Relaxed structures from a DFT study of an adlayer of CO on Rh(211)

They can include metastable forms and reference structures, such as a clean host or a free molecule. Learned potentials proposed many of the starting structures, and made any amorphous part.

A slab (C16O16Rh72), relaxed in rev-vdW-DF2 with the first 36 atoms held:
104
Lattice="10.4379 0 0 -2.0876 10.227 0 0 0 25" pbc="T T F"
Rh 9.394 0.852 6
Rh 7.307 2.557 6
Rh 5.219 4.261 6
Rh 3.131 5.966 6
Rh 1.044 7.67 6
Rh -1.044 9.375 6
Rh 3.479 0 6.778
Rh 1.392 1.704 6.778
Rh -0.696 3.409 6.778
Rh 7.654 5.114 6.778
Rh 5.567 6.818 6.778
Rh 3.479 8.523 6.778
Rh 5.915 0.852 7.556
Rh 3.827 2.557 7.556
Rh 1.74 4.261 7.556
Rh -0.348 5.966 7.556
Rh 8.002 7.67 7.556
Rh 5.915 9.375 7.556
Rh 0 0 8.334
Rh 8.35 1.704 8.334
Rh 6.263 3.409 8.334
Rh 4.175 5.114 8.334
Rh 2.088 6.818 8.334
Rh 0 8.523 8.334
Rh 2.436 0.852 9.112
Rh 0.348 2.557 9.112
Rh 8.698 4.261 9.112
Rh 6.611 5.966 9.112
Rh 4.523 7.67 9.112
Rh 2.436 9.375 9.112
Rh 6.959 0 9.89
Rh 4.871 1.704 9.89
Rh 2.783 3.409 9.89
Rh 0.696 5.114 9.89
Rh -1.392 6.818 9.89
Rh 6.959 8.523 9.89
Rh 9.386 0.842 10.648
Rh 7.299 2.548 10.647
Rh 3.124 5.956 10.647
Rh 1.036 7.661 10.648
Rh 5.204 4.242 10.655
Rh -1.059 9.356 10.655
Rh 1.383 1.674 11.41
Rh -0.694 3.411 11.392
Rh 7.627 5.098 11.412
Rh 5.557 6.788 11.412
Rh 3.481 8.525 11.392
Rh 1.364 10.212 11.41
Rh 5.943 0.855 12.214
Rh 3.825 2.554 12.2
Rh 1.736 4.289 12.214
Rh -0.322 5.967 12.215
Rh 7.999 7.666 12.199
Rh 5.911 9.401 12.215
Rh 8.336 1.685 13.04
Rh 2.071 6.8 13.04
Rh 6.266 3.394 13.095
Rh 4.16 5.113 13.095
Rh 0.001 8.509 13.098
Rh 8.337 10.225 13.098
Rh 0.384 2.583 13.688
Rh 8.719 4.295 13.695
Rh 4.552 7.697 13.694
Rh 2.454 9.415 13.688
Rh 2.406 0.817 13.779
Rh 6.578 5.925 13.783
Rh 4.827 1.643 14.65
Rh 8.998 6.754 14.644
Rh 6.906 8.462 14.645
C 9.087 2.589 14.729
Rh 2.732 3.353 14.65
C 2.807 7.716 14.729
Rh 6.961 0 15.016
C 6.246 3.013 15.029
C 3.791 5.017 15.029
Rh 0.696 5.116 15.015
C -0.038 8.143 15.033
C 7.986 10.113 15.033
C 2.327 0.72 15.646
C 6.482 5.808 15.647
O 9.007 2.473 15.912
O 2.709 7.615 15.911
C 5.218 0.235 16.046
C 1.275 3.455 16.047
C -1.062 5.325 16.024
C 5.43 8.547 16.026
O 10.293 0.357 16.085
O 6.679 3.314 16.077
O 3.999 5.502 16.077
O 0.379 8.452 16.085
C 3.944 2.7 16.174
C 8.099 7.788 16.175
C 7.598 0.752 16.665
C 1.305 5.89 16.665
O 2.291 0.676 16.792
O 6.44 5.757 16.792
O 1.001 3.018 17.094
O 8.997 4.965 17.069
O 5.153 8.105 17.071
O 2.755 10.107 17.093
O 4.09 2.878 17.311
O 8.233 7.951 17.316
O 7.762 0.937 17.78
O 1.452 6.089 17.78

A slab (C16O16Rh72), relaxed in rev-vdW-DF2 with the first 36 atoms held:
104
Lattice="10.4379 0 0 -2.0876 10.227 0 0 0 25" pbc="T T F"
Rh 9.394 0.852 6
Rh 7.307 2.557 6
Rh 5.219 4.261 6
Rh 3.131 5.966 6
Rh 1.044 7.67 6
Rh -1.044 9.375 6
Rh 3.479 0 6.778
Rh 1.392 1.704 6.778
Rh -0.696 3.409 6.778
Rh 7.654 5.114 6.778
Rh 5.567 6.818 6.778
Rh 3.479 8.523 6.778
Rh 5.915 0.852 7.556
Rh 3.827 2.557 7.556
Rh 1.74 4.261 7.556
Rh -0.348 5.966 7.556
Rh 8.002 7.67 7.556
Rh 5.915 9.375 7.556
Rh 0 0 8.334
Rh 8.35 1.704 8.334
Rh 6.263 3.409 8.334
Rh 4.175 5.114 8.334
Rh 2.088 6.818 8.334
Rh 0 8.523 8.334
Rh 2.436 0.852 9.112
Rh 0.348 2.557 9.112
Rh 8.698 4.261 9.112
Rh 6.611 5.966 9.112
Rh 4.523 7.67 9.112
Rh 2.436 9.375 9.112
Rh 6.959 0 9.89
Rh 4.871 1.704 9.89
Rh 2.783 3.409 9.89
Rh 0.696 5.114 9.89
Rh -1.392 6.818 9.89
Rh 6.959 8.523 9.89
Rh 7.306 2.557 10.645
Rh 1.043 7.67 10.645
Rh 9.397 0.836 10.656
Rh 5.201 4.261 10.657
Rh 3.134 5.949 10.657
Rh -1.062 9.375 10.656
Rh 1.383 1.695 11.393
Rh 9.737 3.399 11.388
Rh 7.645 5.108 11.388
Rh 5.558 6.809 11.393
Rh 3.475 8.513 11.388
Rh 1.382 10.222 11.387
Rh 5.915 0.855 12.202
Rh 3.822 2.567 12.226
Rh 1.749 4.261 12.226
Rh -0.348 5.968 12.202
Rh 7.998 7.681 12.226
Rh 5.924 9.374 12.227
Rh 8.296 1.668 13.053
Rh 6.234 3.35 13.051
Rh 4.136 5.067 13.103
Rh 2.034 6.782 13.052
Rh -0.028 8.465 13.051
Rh 8.311 10.181 13.103
Rh 2.421 0.834 13.74
Rh 0.331 2.543 13.737
Rh 8.685 4.245 13.714
Rh 6.598 5.948 13.738
Rh 4.506 7.655 13.739
Rh 2.422 9.36 13.709
Rh 4.815 1.68 14.642
C 7.532 2.849 14.619
Rh 0.677 5.062 14.638
Rh 8.993 6.795 14.641
C 1.273 7.966 14.619
Rh 4.85 10.173 14.639
C 0.676 0.836 14.841
C 4.856 5.946 14.841
Rh 2.799 3.438 15.054
Rh 6.976 8.552 15.052
C -0.277 3.404 15.447
C 3.375 0.435 15.459
C 7.558 5.541 15.456
C 3.909 8.512 15.452
O 7.415 2.709 15.793
O 1.158 7.829 15.793
C 8.399 0 16.045
O 0.556 0.69 16.01
C 2.138 5.117 16.044
O 4.737 5.798 16.01
C 4.567 3.118 16.054
C 8.746 8.235 16.05
C 5.902 0.843 16.167
C -0.356 5.961 16.167
O -0.588 3.132 16.544
O 3.595 8.24 16.547
O 3.171 0.073 16.555
O 7.353 5.181 16.552
C 2.206 2.729 16.724
C 6.388 7.838 16.722
O 8.621 0.51 17.065
O 5.018 3.433 17.077
O 2.362 5.628 17.062
O -1.241 8.553 17.072
O 5.842 0.767 17.322
O -0.415 5.886 17.322
O 1.996 2.487 17.818
O 6.183 7.593 17.817

A slab (C16O16Rh72), relaxed in rev-vdW-DF2 with the first 36 atoms held:
104
Lattice="10.4379 0 0 -2.0876 10.227 0 0 0 25" pbc="T T F"
Rh 9.394 0.852 6
Rh 7.307 2.557 6
Rh 5.219 4.261 6
Rh 3.131 5.966 6
Rh 1.044 7.67 6
Rh -1.044 9.375 6
Rh 3.479 0 6.778
Rh 1.392 1.704 6.778
Rh -0.696 3.409 6.778
Rh 7.654 5.114 6.778
Rh 5.567 6.818 6.778
Rh 3.479 8.523 6.778
Rh 5.915 0.852 7.556
Rh 3.827 2.557 7.556
Rh 1.74 4.261 7.556
Rh -0.348 5.966 7.556
Rh 8.002 7.67 7.556
Rh 5.915 9.375 7.556
Rh 0 0 8.334
Rh 8.35 1.704 8.334
Rh 6.263 3.409 8.334
Rh 4.175 5.114 8.334
Rh 2.088 6.818 8.334
Rh 0 8.523 8.334
Rh 2.436 0.852 9.112
Rh 0.348 2.557 9.112
Rh 8.698 4.261 9.112
Rh 6.611 5.966 9.112
Rh 4.523 7.67 9.112
Rh 2.436 9.375 9.112
Rh 6.959 0 9.89
Rh 4.871 1.704 9.89
Rh 2.783 3.409 9.89
Rh 0.696 5.114 9.89
Rh -1.392 6.818 9.89
Rh 6.959 8.523 9.89
Rh 7.306 2.556 10.645
Rh 1.043 7.67 10.645
Rh 9.397 0.835 10.657
Rh 5.202 4.261 10.657
Rh 3.134 5.948 10.656
Rh -1.061 9.374 10.657
Rh 1.383 1.694 11.392
Rh 9.737 3.398 11.388
Rh 7.645 5.107 11.388
Rh 5.559 6.807 11.393
Rh 3.474 8.512 11.388
Rh 1.383 10.22 11.388
Rh 5.915 0.853 12.203
Rh 3.824 2.566 12.227
Rh 1.749 4.258 12.227
Rh -0.348 5.966 12.203
Rh 7.998 7.679 12.227
Rh 5.924 9.373 12.227
Rh 8.297 1.666 13.052
Rh 6.236 3.349 13.052
Rh 4.135 5.066 13.103
Rh 2.034 6.779 13.051
Rh -0.028 8.462 13.052
Rh 8.312 10.178 13.103
Rh 2.425 0.833 13.737
Rh 0.332 2.538 13.738
Rh 8.686 4.244 13.713
Rh 6.596 5.946 13.739
Rh 4.507 7.655 13.736
Rh 2.422 9.356 13.719
Rh 4.82 1.678 14.641
C 7.537 2.848 14.62
Rh 0.678 5.056 14.641
Rh 8.992 6.789 14.642
C 1.268 7.955 14.618
Rh 4.855 10.173 14.639
C 0.682 0.828 14.841
C 4.849 5.947 14.84
Rh 2.801 3.431 15.053
Rh 6.974 8.546 15.052
C 3.893 8.517 15.445
C 3.389 0.413 15.45
C -0.267 3.395 15.452
C 7.551 5.539 15.456
O 7.423 2.708 15.793
O 1.152 7.811 15.791
O 0.564 0.68 16.01
C 4.573 3.117 16.05
O 4.728 5.801 16.009
C 6.314 10.222 16.046
C 2.136 5.103 16.051
C 8.743 8.227 16.053
C 5.91 0.846 16.168
C -0.36 5.951 16.168
O 3.182 0.054 16.547
O -0.578 3.121 16.548
O 3.585 8.243 16.542
O 7.345 5.179 16.552
C 2.217 2.711 16.721
C 6.381 7.833 16.72
O 8.626 0.502 17.066
O 5.024 3.437 17.071
O 2.356 5.608 17.073
O -1.246 8.543 17.076
O 5.85 0.772 17.323
O -0.423 5.874 17.323
O 2.015 2.461 17.815
O 6.173 7.589 17.814

A slab (C18O18Rh72), relaxed in rev-vdW-DF2 with the first 36 atoms held:
108
Lattice="10.4379 0 0 -2.0876 10.227 0 0 0 25" pbc="T T F"
Rh 9.394 0.852 6
Rh 7.307 2.557 6
Rh 5.219 4.261 6
Rh 3.131 5.966 6
Rh 1.044 7.67 6
Rh -1.044 9.375 6
Rh 3.479 0 6.778
Rh 1.392 1.704 6.778
Rh -0.696 3.409 6.778
Rh 7.654 5.114 6.778
Rh 5.567 6.818 6.778
Rh 3.479 8.523 6.778
Rh 5.915 0.852 7.556
Rh 3.827 2.557 7.556
Rh 1.74 4.261 7.556
Rh -0.348 5.966 7.556
Rh 8.002 7.67 7.556
Rh 5.915 9.375 7.556
Rh 0 0 8.334
Rh 8.35 1.704 8.334
Rh 6.263 3.409 8.334
Rh 4.175 5.114 8.334
Rh 2.088 6.818 8.334
Rh 0 8.523 8.334
Rh 2.436 0.852 9.112
Rh 0.348 2.557 9.112
Rh 8.698 4.261 9.112
Rh 6.611 5.966 9.112
Rh 4.523 7.67 9.112
Rh 2.436 9.375 9.112
Rh 6.959 0 9.89
Rh 4.871 1.704 9.89
Rh 2.783 3.409 9.89
Rh 0.696 5.114 9.89
Rh -1.392 6.818 9.89
Rh 6.959 8.523 9.89
Rh 9.394 0.852 10.638
Rh 7.307 2.557 10.638
Rh 5.219 4.261 10.638
Rh 3.131 5.966 10.638
Rh 1.044 7.67 10.638
Rh -1.044 9.375 10.638
Rh 1.387 1.699 11.389
Rh 9.738 3.403 11.389
Rh 7.65 5.108 11.389
Rh 5.563 6.812 11.389
Rh 3.475 8.517 11.389
Rh 1.387 10.221 11.389
Rh 5.91 0.847 12.235
Rh 3.823 2.551 12.235
Rh 1.735 4.256 12.235
Rh -0.352 5.96 12.235
Rh 7.998 7.665 12.236
Rh 5.91 9.369 12.235
Rh 8.306 1.65 13.022
Rh 6.219 3.355 13.022
Rh 4.131 5.059 13.022
Rh 2.043 6.764 13.022
Rh -0.044 8.468 13.022
Rh 8.306 10.173 13.022
Rh 2.422 0.836 13.774
Rh 0.335 2.54 13.774
Rh 8.685 4.245 13.774
Rh 6.598 5.95 13.774
Rh 4.51 7.654 13.773
Rh 2.422 9.358 13.774
Rh 6.965 0.006 14.802
C 0.586 0.718 14.762
Rh 4.877 1.711 14.799
C 8.937 2.423 14.763
Rh 2.789 3.416 14.8
C 6.849 4.128 14.762
Rh 0.701 5.12 14.799
C 4.762 5.833 14.762
Rh -1.386 6.825 14.802
C 2.674 7.537 14.762
Rh 6.965 8.53 14.801
C 0.587 9.241 14.763
C 3.027 1.576 15.729
C 0.939 3.281 15.729
C 9.29 4.986 15.73
C 7.203 6.69 15.731
C 5.115 8.395 15.731
C 3.028 10.099 15.73
O 0.407 0.498 15.917
O 8.757 2.203 15.918
O 6.669 3.907 15.917
O 4.582 5.612 15.917
O 2.495 7.316 15.917
O 0.407 9.021 15.918
C 7.442 0.591 16.565
C 5.355 2.296 16.561
C 3.267 4 16.562
C 1.179 5.705 16.561
C -0.908 7.409 16.565
C 7.443 9.115 16.563
O 2.747 1.233 16.818
O 0.659 2.937 16.818
O 9.009 4.641 16.819
O 6.921 6.346 16.82
O 4.834 8.05 16.82
O 2.746 9.755 16.819
O 7.519 0.685 17.701
O 5.431 2.389 17.698
O 3.344 4.093 17.698
O 1.256 5.798 17.697
O -0.831 7.503 17.701
O 7.52 9.208 17.699

A slab (C18O18Rh72), relaxed in rev-vdW-DF2 with the first 36 atoms held:
108
Lattice="10.4379 0 0 -2.0876 10.227 0 0 0 25" pbc="T T F"
Rh 9.394 0.852 6
Rh 7.307 2.557 6
Rh 5.219 4.261 6
Rh 3.131 5.966 6
Rh 1.044 7.67 6
Rh -1.044 9.375 6
Rh 3.479 0 6.778
Rh 1.392 1.704 6.778
Rh -0.696 3.409 6.778
Rh 7.654 5.114 6.778
Rh 5.567 6.818 6.778
Rh 3.479 8.523 6.778
Rh 5.915 0.852 7.556
Rh 3.827 2.557 7.556
Rh 1.74 4.261 7.556
Rh -0.348 5.966 7.556
Rh 8.002 7.67 7.556
Rh 5.915 9.375 7.556
Rh 0 0 8.334
Rh 8.35 1.704 8.334
Rh 6.263 3.409 8.334
Rh 4.175 5.114 8.334
Rh 2.088 6.818 8.334
Rh 0 8.523 8.334
Rh 2.436 0.852 9.112
Rh 0.348 2.557 9.112
Rh 8.698 4.261 9.112
Rh 6.611 5.966 9.112
Rh 4.523 7.67 9.112
Rh 2.436 9.375 9.112
Rh 6.959 0 9.89
Rh 4.871 1.704 9.89
Rh 2.783 3.409 9.89
Rh 0.696 5.114 9.89
Rh -1.392 6.818 9.89
Rh 6.959 8.523 9.89
Rh 9.386 0.849 10.642
Rh 7.305 2.549 10.642
Rh 5.222 4.264 10.636
Rh 3.126 5.963 10.639
Rh 1.042 7.664 10.639
Rh -1.042 9.379 10.636
Rh 1.39 1.703 11.383
Rh 9.726 3.39 11.404
Rh 7.653 5.112 11.383
Rh 5.558 6.819 11.396
Rh 3.474 8.517 11.403
Rh 1.393 10.219 11.396
Rh 5.904 0.844 12.231
Rh 3.826 2.553 12.235
Rh 1.738 4.255 12.226
Rh -0.354 5.963 12.226
Rh 7.998 7.669 12.236
Rh 5.909 9.363 12.231
Rh 6.231 3.349 13.011
Rh 4.132 5.059 13.01
Rh 2.045 6.766 13.026
Rh -0.046 8.47 13.01
Rh 8.297 10.185 13.011
Rh 8.334 1.685 13.084
Rh 0.343 2.554 13.744
Rh 8.695 4.257 13.744
Rh 2.419 0.835 13.763
Rh 6.595 5.948 13.763
Rh 4.509 7.667 13.808
Rh 2.434 9.363 13.808
C 0.562 0.752 14.739
C 6.885 4.112 14.739
Rh 0.69 5.11 14.746
Rh 4.863 1.7 14.813
Rh 2.788 3.418 14.779
C 4.773 5.795 14.751
Rh -1.387 6.827 14.779
C 2.657 7.518 14.775
Rh 6.952 8.516 14.813
C 0.545 9.246 14.751
Rh 6.997 0.05 14.975
C 8.299 1.644 15.011
C 3.005 1.588 15.722
C 0.872 3.243 15.658
C 9.262 4.917 15.658
C 7.214 6.674 15.722
C 5.098 8.272 15.732
C 2.906 10.062 15.732
O 0.385 0.519 15.893
O 6.692 3.892 15.893
O 4.596 5.549 15.902
O 2.464 7.281 15.925
O 0.34 9.024 15.902
O 8.703 2.14 15.997
C 1.14 5.663 16.534
C 5.354 2.303 16.558
C 3.22 3.988 16.554
C -0.918 7.366 16.555
C 7.443 9.12 16.558
O 2.712 1.25 16.811
O 0.616 2.924 16.761
O 9.001 4.601 16.761
O 6.94 6.32 16.81
O 4.817 7.933 16.825
O 2.63 9.719 16.825
C 7.213 0.318 16.868
O 5.453 2.413 17.692
O 3.305 4.071 17.691
O 1.2 5.738 17.672
O -0.855 7.467 17.691
O 7.529 9.24 17.692
O 7.313 0.442 17.992

A slab (C18O18Rh72), relaxed in rev-vdW-DF2 with the first 36 atoms held:
108
Lattice="10.4379 0 0 -2.0876 10.227 0 0 0 25" pbc="T T F"
Rh 9.394 0.852 6
Rh 7.307 2.557 6
Rh 5.219 4.261 6
Rh 3.131 5.966 6
Rh 1.044 7.67 6
Rh -1.044 9.375 6
Rh 3.479 0 6.778
Rh 1.392 1.704 6.778
Rh -0.696 3.409 6.778
Rh 7.654 5.114 6.778
Rh 5.567 6.818 6.778
Rh 3.479 8.523 6.778
Rh 5.915 0.852 7.556
Rh 3.827 2.557 7.556
Rh 1.74 4.261 7.556
Rh -0.348 5.966 7.556
Rh 8.002 7.67 7.556
Rh 5.915 9.375 7.556
Rh 0 0 8.334
Rh 8.35 1.704 8.334
Rh 6.263 3.409 8.334
Rh 4.175 5.114 8.334
Rh 2.088 6.818 8.334
Rh 0 8.523 8.334
Rh 2.436 0.852 9.112
Rh 0.348 2.557 9.112
Rh 8.698 4.261 9.112
Rh 6.611 5.966 9.112
Rh 4.523 7.67 9.112
Rh 2.436 9.375 9.112
Rh 6.959 0 9.89
Rh 4.871 1.704 9.89
Rh 2.783 3.409 9.89
Rh 0.696 5.114 9.89
Rh -1.392 6.818 9.89
Rh 6.959 8.523 9.89
Rh 9.388 0.845 10.645
Rh 7.301 2.55 10.645
Rh 5.213 4.254 10.645
Rh 3.126 5.959 10.645
Rh 1.038 7.663 10.645
Rh -1.049 9.368 10.645
Rh 1.381 1.692 11.38
Rh 9.732 3.396 11.38
Rh 7.644 5.101 11.38
Rh 5.556 6.805 11.38
Rh 3.469 8.51 11.38
Rh 1.381 10.214 11.38
Rh 5.904 0.839 12.221
Rh 3.816 2.543 12.221
Rh 1.729 4.248 12.221
Rh -0.359 5.952 12.221
Rh 7.991 7.657 12.221
Rh 5.904 9.361 12.221
Rh 8.288 1.628 13.162
Rh 6.2 3.332 13.162
Rh 4.113 5.037 13.162
Rh 2.025 6.741 13.162
Rh -0.063 8.446 13.162
Rh 8.288 10.15 13.162
Rh 2.413 0.825 13.689
Rh 0.325 2.529 13.689
Rh 8.675 4.234 13.689
Rh 6.588 5.938 13.689
Rh 4.5 7.643 13.689
Rh 2.413 9.347 13.689
C 9.659 1.177 14.68
C 7.572 2.882 14.68
C 5.484 4.586 14.68
C 3.397 6.291 14.68
C 1.309 7.995 14.68
C -0.779 9.7 14.68
Rh 4.78 1.594 14.784
Rh 2.693 3.298 14.784
Rh 0.605 5.003 14.784
Rh 8.956 6.707 14.784
Rh 6.868 8.412 14.784
Rh 4.78 10.116 14.784
C 2.896 1.417 15.666
C 0.809 3.122 15.666
C 9.159 4.826 15.666
C 7.072 6.531 15.665
C 4.984 8.235 15.665
C 2.896 9.94 15.665
O 9.53 1.019 15.851
O 7.442 2.723 15.851
O 5.355 4.428 15.851
O 3.267 6.132 15.851
O 1.18 7.837 15.851
O -0.908 9.541 15.851
C 7.32 0.443 16.573
C 5.232 2.147 16.573
C 3.145 3.852 16.573
C 1.057 5.556 16.573
C -1.03 7.261 16.572
C 7.32 8.965 16.572
O 2.621 1.079 16.76
O 0.533 2.784 16.76
O 8.883 4.488 16.76
O 6.796 6.193 16.76
O 4.708 7.897 16.76
O 2.621 9.602 16.76
O 7.418 0.563 17.703
O 5.33 2.268 17.703
O 3.243 3.972 17.703
O 1.155 5.677 17.703
O -0.932 7.381 17.702
O 7.418 9.086 17.702

A slab (C18O18Rh72), relaxed in rev-vdW-DF2 with the first 36 atoms held:
108
Lattice="10.4379 0 0 -2.0876 10.227 0 0 0 25" pbc="T T F"
Rh 9.394 0.852 6
Rh 7.307 2.557 6
Rh 5.219 4.261 6
Rh 3.131 5.966 6
Rh 1.044 7.67 6
Rh -1.044 9.375 6
Rh 3.479 0 6.778
Rh 1.392 1.704 6.778
Rh -0.696 3.409 6.778
Rh 7.654 5.114 6.778
Rh 5.567 6.818 6.778
Rh 3.479 8.523 6.778
Rh 5.915 0.852 7.556
Rh 3.827 2.557 7.556
Rh 1.74 4.261 7.556
Rh -0.348 5.966 7.556
Rh 8.002 7.67 7.556
Rh 5.915 9.375 7.556
Rh 0 0 8.334
Rh 8.35 1.704 8.334
Rh 6.263 3.409 8.334
Rh 4.175 5.114 8.334
Rh 2.088 6.818 8.334
Rh 0 8.523 8.334
Rh 2.436 0.852 9.112
Rh 0.348 2.557 9.112
Rh 8.698 4.261 9.112
Rh 6.611 5.966 9.112
Rh 4.523 7.67 9.112
Rh 2.436 9.375 9.112
Rh 6.959 0 9.89
Rh 4.871 1.704 9.89
Rh 2.783 3.409 9.89
Rh 0.696 5.114 9.89
Rh -1.392 6.818 9.89
Rh 6.959 8.523 9.89
Rh 9.393 0.848 10.638
Rh 7.312 2.559 10.637
Rh 5.219 4.257 10.622
Rh 3.132 5.961 10.616
Rh 1.039 7.682 10.629
Rh -1.049 9.375 10.643
Rh 3.469 0.003 11.406
Rh 1.371 1.707 11.423
Rh -0.688 3.399 11.417
Rh 7.656 5.119 11.384
Rh 5.554 6.812 11.401
Rh 3.473 8.521 11.383
Rh 5.905 0.846 12.245
Rh 3.837 2.546 12.219
Rh 1.727 4.247 12.226
Rh -0.358 5.959 12.231
Rh 7.998 7.675 12.227
Rh 5.902 9.369 12.236
Rh 2.033 6.736 12.944
Rh 8.317 1.649 13.015
Rh 6.229 3.371 12.994
Rh 4.192 5.12 12.992
Rh -0.074 8.444 13.029
Rh 8.298 10.2 13.024
Rh 8.702 4.253 13.722
Rh 6.635 5.978 13.74
Rh 2.406 0.863 13.781
Rh 4.487 7.64 13.754
Rh 2.4 9.322 13.783
Rh 0.355 2.673 14.075
Rh 2.888 3.442 14.678
C 6.881 4.196 14.717
C 2.624 7.437 14.691
Rh 6.973 8.48 14.749
C 0.567 9.234 14.74
C 0.559 0.716 14.778
Rh 4.899 1.673 14.787
C 8.828 2.455 14.759
Rh 4.887 10.192 14.793
C 4.175 4.982 14.929
Rh -1.312 6.653 14.963
C 5.009 8.247 15.63
C 3.002 1.604 15.683
C 7.183 6.649 15.704
C 2.993 10.049 15.704
Rh 0.906 5.008 15.828
O 2.297 7.052 15.784
O 0.379 0.366 15.902
O 8.521 2.239 15.893
O 6.68 3.952 15.863
O 4.577 5.461 15.921
O 0.402 9.03 15.905
C 0.457 3.09 16.098
C 9.316 5.125 16.23
C 5.294 2.344 16.534
C 2.625 4.039 16.55
C 7.314 9.055 16.545
C 7.359 0.51 16.579
C -0.876 7.535 16.616
O 4.73 7.929 16.728
O 2.715 1.278 16.778
O 6.839 6.356 16.792
O 2.715 9.693 16.792
O 0.336 2.55 17.125
O 8.788 4.659 17.163
O 3.056 3.935 17.625
O 7.381 0.648 17.714
O 5.338 2.526 17.66
C 1.011 5.634 17.674
O -0.806 7.699 17.749
O 7.358 9.144 17.684
O 1.143 5.83 18.786

A slab (C19O19Rh72), relaxed in rev-vdW-DF2 with the first 36 atoms held:
110
Lattice="10.4379 0 0 -2.0876 10.227 0 0 0 25" pbc="T T F"
Rh 9.394 0.852 6
Rh 7.307 2.557 6
Rh 5.219 4.261 6
Rh 3.131 5.966 6
Rh 1.044 7.67 6
Rh -1.044 9.375 6
Rh 3.479 0 6.778
Rh 1.392 1.704 6.778
Rh -0.696 3.409 6.778
Rh 7.654 5.114 6.778
Rh 5.567 6.818 6.778
Rh 3.479 8.523 6.778
Rh 5.915 0.852 7.556
Rh 3.827 2.557 7.556
Rh 1.74 4.261 7.556
Rh -0.348 5.966 7.556
Rh 8.002 7.67 7.556
Rh 5.915 9.375 7.556
Rh 0 0 8.334
Rh 8.35 1.704 8.334
Rh 6.263 3.409 8.334
Rh 4.175 5.114 8.334
Rh 2.088 6.818 8.334
Rh 0 8.523 8.334
Rh 2.436 0.852 9.112
Rh 0.348 2.557 9.112
Rh 8.698 4.261 9.112
Rh 6.611 5.966 9.112
Rh 4.523 7.67 9.112
Rh 2.436 9.375 9.112
Rh 6.959 0 9.89
Rh 4.871 1.704 9.89
Rh 2.783 3.409 9.89
Rh 0.696 5.114 9.89
Rh -1.392 6.818 9.89
Rh 6.959 8.523 9.89
Rh 9.394 0.842 10.617
Rh 7.295 2.547 10.612
Rh 5.211 4.263 10.613
Rh 3.116 5.967 10.604
Rh 1.041 7.665 10.601
Rh -1.054 9.366 10.619
Rh 1.392 1.695 11.427
Rh 5.558 6.799 11.432
Rh 3.489 8.547 11.427
Rh 1.391 10.221 11.416
Rh -0.686 3.399 11.458
Rh 7.654 5.104 11.465
Rh 5.861 0.851 12.196
Rh 3.812 2.541 12.21
Rh 1.761 4.238 12.22
Rh -0.363 5.882 12.226
Rh 7.944 7.586 12.281
Rh 5.876 9.384 12.273
Rh 8.297 1.749 12.979
Rh 6.242 3.433 12.996
Rh 4.145 5.062 12.967
Rh 2.18 6.802 12.972
Rh 0.024 8.485 12.977
Rh 8.337 10.205 13.055
Rh 2.45 0.86 13.727
Rh 4.599 7.662 13.749
Rh 0.387 2.609 13.888
C 0.414 6.658 13.867
Rh 2.481 9.402 13.9
C 8.569 0.052 13.982
C 8.706 8.348 13.966
Rh 8.641 4.182 14.072
Rh 6.383 5.819 14.356
C 7.282 2.633 14.519
C 5.127 4.259 14.493
C 2.918 7.607 14.836
C 0.772 0.834 14.9
O 0.266 6.407 15.056
Rh 2.508 3.481 15.216
O 8.565 8.053 15.154
O 6.359 10.083 15.198
C 9.64 3.042 15.443
O 4.66 3.674 15.488
C 1.337 9.765 15.548
Rh 4.239 1.325 15.645
O 6.886 2.28 15.613
O 2.709 7.168 15.921
O 0.547 0.422 15.984
Rh 6.086 8.04 16.009
C 5.661 6.163 16.248
O 0.715 9.082 16.282
O 9.313 2.428 16.405
Rh 8.288 6.346 16.433
Rh 0.239 4.958 16.494
Rh 6.638 0.222 16.552
C 2.697 2.098 16.674
C 2.266 4.673 16.794
O 5.216 5.515 17.119
C 4.609 8.577 17.302
C 4.968 0.734 17.482
C 7.793 4.936 17.499
C -0.453 6.564 17.596
C 7.295 7.945 17.615
O 2.142 1.873 17.676
O 2.861 4.919 17.767
C 7.691 0.718 18.033
C 0.135 3.974 18.071
O 7.476 4.08 18.195
O 4.113 8.061 18.227
O -0.071 7.189 18.495
O 4.552 0.685 18.572
O 7.471 8.278 18.711
O 8.236 1.041 18.984
O 0.057 3.462 19.09
